Relaxed crystal structures

Ir2Si (Pnma), relaxed in LDA:
{"group": "Pnma", "cell": {"a": 5.228, "b": 3.963, "c": 7.608}, "sites": [["Ir", "4c", 0.0237, 0.25, 0.2014], ["Ir", "4c", 0.1598, 0.25, 0.5739], ["Si", "4c", 0.2035, 0.25, 0.8993]]}

ScZrPt (Pnma), relaxed in r2SCAN:
{"group": "Pnma", "cell": {"a": 6.508, "b": 4.525, "c": 8.313}, "sites": [["Zr", "4c", 0.0082, 0.25, 0.1747], ["Sc", "4c", 0.1487, 0.25, 0.581], ["Pt", "4c", 0.234, 0.25, 0.9049]]}

Sr2Pd (Pnma), relaxed in r2SCAN:
{"group": "Pnma", "cell": {"a": 8.36, "b": 4.778, "c": 9.829}, "sites": [["Sr", "4c", 0.0189, 0.25, 0.1675], ["Sr", "4c", 0.1489, 0.25, 0.5685], ["Pd", "4c", 0.2611, 0.25, 0.8804]]}

Pd2In (Pnma), relaxed in r2SCAN:
{"group": "Pnma", "cell": {"a": 5.654, "b": 4.234, "c": 8.278}, "sites": [["Pd", "4c", 0.0677, 0.25, 0.2301], ["Pd", "4c", 0.1578, 0.25, 0.572], ["In", "4c", 0.1772, 0.25, 0.9]]}

Pd2Sn (Pnma), relaxed in r2SCAN:
{"group": "Pnma", "cell": {"a": 5.701, "b": 4.335, "c": 8.16}, "sites": [["Pd", "4c", 0.0478, 0.25, 0.2078], ["Pd", "4c", 0.1719, 0.25, 0.5602], ["Sn", "4c", 0.2051, 0.25, 0.8881]]}
